Relaxed structures: I4/mmm WSi2(110) on Cmc21 Bi2GeO5(100)

5 cells of WSi2(110) on 3 of Bi2GeO5(100), with [001] along [01-1]; the film is strained by +1.9% and −2.1% in the plane and +0.4% along its normal. The learned potential PET-MAD placed the film on the substrate, for up to three pairs of terminations. DFT then relaxed up to 6 Å on each side of the interface, with the rest of the substrate held and the rest of the film rigid, and the same atoms of each slab alone.

The interface (36 Bi, 18 Ge, 90 O, 60 Si and 30 W atoms), relaxed in r2SCAN+rVV10:
234
Lattice="5.356 5.4836 0 -10.712 5.4836 0 0 0 50.4" pbc="T T F"
O -0.868 0.635 7.068
O -8.902 4.865 7.066
O -3.546 4.865 7.066
O 1.81 4.865 7.066
O -6.224 6.119 7.068
O -0.868 6.119 7.068
Bi -5.386 4.469 7.955
Bi -0.03 4.469 7.955
Bi -8.064 6.511 7.96
Bi -2.708 6.511 7.96
Bi 2.648 6.511 7.96
Bi -5.386 9.953 7.955
O -7.3 5.013 9.445
O -1.944 5.014 9.445
O 3.412 5.014 9.445
O -9.979 5.96 9.447
O -4.623 5.96 9.447
O 0.733 5.96 9.447
O -1.409 2.351 10.279
O -4.087 3.139 10.276
O 1.269 3.139 10.276
O -6.765 7.835 10.279
O -1.409 7.835 10.279
O -4.087 8.623 10.276
Ge 0.226 1.696 10.566
Ge -2.452 3.795 10.564
Ge 2.904 3.795 10.564
Ge -5.13 7.179 10.566
Ge 0.226 7.18 10.566
Ge -2.452 9.279 10.564
O 0.362 1.156 12.213
O -7.672 4.335 12.211
O -2.316 4.335 12.211
O 3.04 4.336 12.211
O -4.994 6.64 12.213
O 0.362 6.64 12.213
Bi -5.339 4.258 13.211
Bi 0.017 4.258 13.211
Bi -8.017 6.71 13.211
Bi -2.661 6.71 13.211
Bi 2.695 6.71 13.211
Bi -5.339 9.741 13.211
O -3.895 2.69 14.51
O 1.461 2.69 14.51
O -1.217 2.794 14.51
O -9.251 5.431 14.481
O -3.895 5.431 14.481
O 1.461 5.431 14.481
O -6.573 5.536 14.481
O -1.217 5.536 14.481
O 4.139 5.536 14.481
O -3.895 8.173 14.51
O -6.573 8.278 14.51
O -1.217 8.278 14.51
Bi 0.017 1.516 15.78
Bi -2.661 3.968 15.78
Bi 2.695 3.968 15.78
Bi -5.339 6.999 15.78
Bi 0.017 6.999 15.78
Bi -2.661 9.452 15.78
O -2.226 1.806 16.893
O -4.904 3.678 16.893
O 0.452 3.678 16.893
O -7.582 7.29 16.893
O -2.226 7.29 16.893
O -4.904 9.161 16.893
Ge -5.19 4.457 18.413
Ge 0.166 4.457 18.413
O -6.902 4.992 18.413
O -1.546 4.992 18.413
O 3.81 4.992 18.413
O -9.58 5.975 18.413
O -4.224 5.975 18.413
O 1.132 5.975 18.413
Ge -7.868 6.511 18.413
Ge -2.512 6.511 18.413
Ge 2.844 6.511 18.413
Ge -5.19 9.94 18.413
O -2.226 1.806 19.933
O -4.904 3.678 19.933
O 0.452 3.678 19.933
O -7.582 7.29 19.933
O -2.226 7.29 19.933
O -4.904 9.161 19.933
Bi 0.017 1.516 21.047
Bi -2.661 3.968 21.047
Bi 2.695 3.968 21.047
Bi -5.339 6.999 21.047
Bi 0.017 6.999 21.047
Bi -2.661 9.452 21.047
O -3.895 2.69 22.317
O 1.461 2.69 22.317
O -1.217 2.794 22.317
O -9.251 5.431 22.346
O -3.895 5.431 22.346
O 1.461 5.431 22.346
O -6.573 5.536 22.346
O -1.217 5.536 22.346
O 4.139 5.536 22.346
O -3.895 8.173 22.317
O -6.573 8.278 22.317
O -1.217 8.278 22.317
Bi -5.339 4.258 23.616
Bi 0.017 4.258 23.616
Bi -8.017 6.71 23.616
Bi -2.661 6.71 23.616
Bi 2.695 6.71 23.616
Bi -5.339 9.741 23.616
O 0.371 6.571 24.466
O 0.352 1.053 24.626
O 3.048 4.414 24.584
O -2.249 4.464 24.784
O -7.644 4.565 24.823
O -4.858 6.439 24.825
Ge 0.133 7.104 26.099
O -1.554 7.691 26.133
Ge 0.195 1.713 26.221
Ge 2.85 3.774 26.179
Ge -2.532 3.687 26.302
O -6.849 7.783 26.344
Ge -2.482 9.192 26.315
O -1.494 2.232 26.439
O -4.224 3.09 26.362
O 1.205 3.165 26.358
Ge -5.148 7.177 26.361
O -4.191 8.682 26.491
O 0.416 5.832 27.205
O 3.302 4.901 27.427
O -9.938 6.118 27.47
O -7.419 4.448 27.844
O -2.45 4.553 27.824
O -5.16 6.303 27.864
Bi -7.67 6.39 28.706
Bi -5.485 10.114 28.78
Bi 1.831 5.923 28.921
Bi -4.333 4.597 29.101
Bi -0.931 3.252 29.37
Bi -1.385 7.469 29.39
O -1.184 0.717 29.786
O -0.296 5.403 29.826
O 2.174 4.095 29.894
O -9.18 5.477 29.904
O -6.291 5.584 30.279
O -3.577 6.246 30.447
Si -1.181 0.804 31.53
Si -0.183 5.33 31.589
Si -6.932 4.82 31.739
W 2.308 4.434 31.912
Si -2.588 5.882 31.866
W -5.147 6.707 31.929
Si -5.899 9.213 31.926
Si 0.486 2.615 32.031
W -1.973 3.377 31.997
W -9.361 5.59 31.993
Si 1.632 6.97 31.978
Si -4.438 4.043 32.112
Si -7.598 7.433 32.096
W -0.918 7.839 32.056
Si -3.352 8.59 32.1
Si -6.038 5.797 34.15
W -0.323 1.759 34.248
Si -2.81 2.471 34.219
Si 1.449 3.613 34.204
Si -1.046 4.319 34.182
W -3.543 5.065 34.226
Si 3.251 5.411 34.159
W 0.75 6.141 34.241
Si -8.536 6.497 34.244
Si -1.747 6.877 34.244
W -6.747 8.361 34.249
Si -4.975 10.201 34.201
Si -5.333 3.216 34.281
Si -4.254 7.61 34.254
W -2.471 9.449 34.292
Si -1.219 0.846 36.51
Si 0.561 2.668 36.482
W -1.933 3.408 36.493
Si -4.421 4.146 36.503
W 2.359 4.5 36.494
Si -6.926 4.871 36.523
Si -0.143 5.231 36.507
W -9.432 5.605 36.509
Si -2.648 5.954 36.521
W -5.145 6.697 36.495
Si 1.637 7.044 36.482
Si -7.644 7.439 36.508
W -0.857 7.786 36.512
Si -3.354 8.535 36.498
Si -5.859 9.257 36.52
W -0.323 1.759 38.773
Si -2.817 2.498 38.774
Si -5.324 3.212 38.773
Si 1.468 3.594 38.774
Si -1.04 4.309 38.773
W -3.537 5.049 38.773
Si 3.245 5.406 38.773
Si -6.031 5.788 38.774
W 0.748 6.146 38.773
Si -8.538 6.503 38.773
Si -1.746 6.885 38.774
Si -4.253 7.599 38.773
W -6.751 8.339 38.773
W -2.466 9.436 38.773
Si -4.96 10.175 38.774
W -1.93 3.405 40.986
W 2.355 4.502 40.986
W -9.428 5.599 40.986
W -5.144 6.696 40.986
W -0.859 7.792 40.986
Si -1.216 0.848 41.058
Si 0.571 2.671 41.056
Si -4.43 4.138 41.058
Si -6.927 4.864 41.056
Si -0.145 5.235 41.058
Si -2.643 5.961 41.056
Si 1.642 7.058 41.056
Si -7.643 7.429 41.058
Si -3.358 8.525 41.058
Si -5.856 9.251 41.056
W -0.316 1.758 43.191
W -3.53 5.049 43.191
W 0.755 6.145 43.191
W -6.743 8.339 43.191
W -2.459 9.435 43.191
Si -5.336 3.183 43.346
Si -1.051 4.28 43.346
Si 3.234 5.376 43.346
Si -8.55 6.473 43.346
Si -4.265 7.57 43.346
Si -2.799 2.528 43.352
Si 1.486 3.625 43.352
Si -6.013 5.818 43.352
Si -1.728 6.915 43.352
Si -4.942 10.205 43.352

The strained slab of I4/mmm WSi2(110) alone (60 Si and 30 W atoms), relaxed in r2SCAN+rVV10:
90
Lattice="5.356 5.4836 0 -10.712 5.4836 0 0 0 25.6" pbc="T T F"
Si -1.2 0.867 7.077
Si 0.562 2.568 7.078
Si -4.413 4.157 7.077
Si -6.937 4.761 7.078
Si -0.129 5.254 7.077
Si -2.652 5.858 7.078
Si 1.633 6.955 7.078
Si -7.627 7.448 7.077
Si -3.342 8.544 7.077
Si -5.865 9.148 7.078
W -1.926 3.362 7.216
W 2.359 4.459 7.216
W -9.424 5.556 7.216
W -5.139 6.653 7.216
W -0.855 7.749 7.216
W -0.319 1.717 9.411
Si -2.817 2.458 9.362
Si -5.32 3.17 9.362
Si 1.468 3.555 9.362
Si -1.035 4.267 9.362
W -3.533 5.008 9.411
Si 3.25 5.364 9.362
Si -6.03 5.748 9.362
W 0.752 6.104 9.411
Si -8.533 6.46 9.362
Si -1.746 6.845 9.362
Si -4.249 7.557 9.362
W -6.746 8.298 9.411
W -2.462 9.394 9.411
Si -4.959 10.135 9.362
Si -1.212 0.806 11.652
Si 0.574 2.629 11.652
W -1.926 3.363 11.657
Si -4.426 4.097 11.652
W 2.359 4.459 11.657
Si -6.924 4.822 11.652
Si -0.141 5.194 11.652
W -9.424 5.556 11.657
Si -2.639 5.919 11.652
W -5.139 6.653 11.657
Si 1.646 7.015 11.652
Si -7.639 7.387 11.652
W -0.854 7.75 11.657
Si -3.354 8.484 11.652
Si -5.853 9.209 11.652
W -0.319 1.718 13.925
Si -2.813 2.456 13.926
Si -5.32 3.171 13.925
Si 1.472 3.553 13.926
Si -1.035 4.268 13.925
W -3.533 5.008 13.925
Si 3.249 5.365 13.925
Si -6.027 5.747 13.926
W 0.752 6.105 13.925
Si -8.534 6.461 13.925
Si -1.742 6.843 13.926
Si -4.249 7.558 13.925
W -6.747 8.298 13.925
W -2.462 9.395 13.925
Si -4.955 10.134 13.926
W -1.926 3.364 16.138
W 2.359 4.461 16.138
W -9.424 5.558 16.138
W -5.139 6.654 16.138
W -0.855 7.751 16.138
Si -1.212 0.807 16.21
Si 0.575 2.63 16.208
Si -4.426 4.097 16.21
Si -6.923 4.823 16.208
Si -0.141 5.194 16.21
Si -2.638 5.92 16.208
Si 1.646 7.017 16.208
Si -7.639 7.387 16.21
Si -3.354 8.484 16.21
Si -5.852 9.21 16.208
W -0.312 1.717 18.343
W -3.526 5.007 18.343
W 0.759 6.104 18.343
W -6.739 8.297 18.343
W -2.454 9.394 18.343
Si -2.795 2.487 18.504
Si -5.332 3.142 18.498
Si 1.49 3.584 18.504
Si -1.047 4.238 18.498
Si 3.238 5.335 18.498
Si -6.009 5.777 18.504
Si -8.545 6.432 18.498
Si -1.724 6.874 18.504
Si -4.261 7.529 18.498
Si -4.937 10.164 18.504
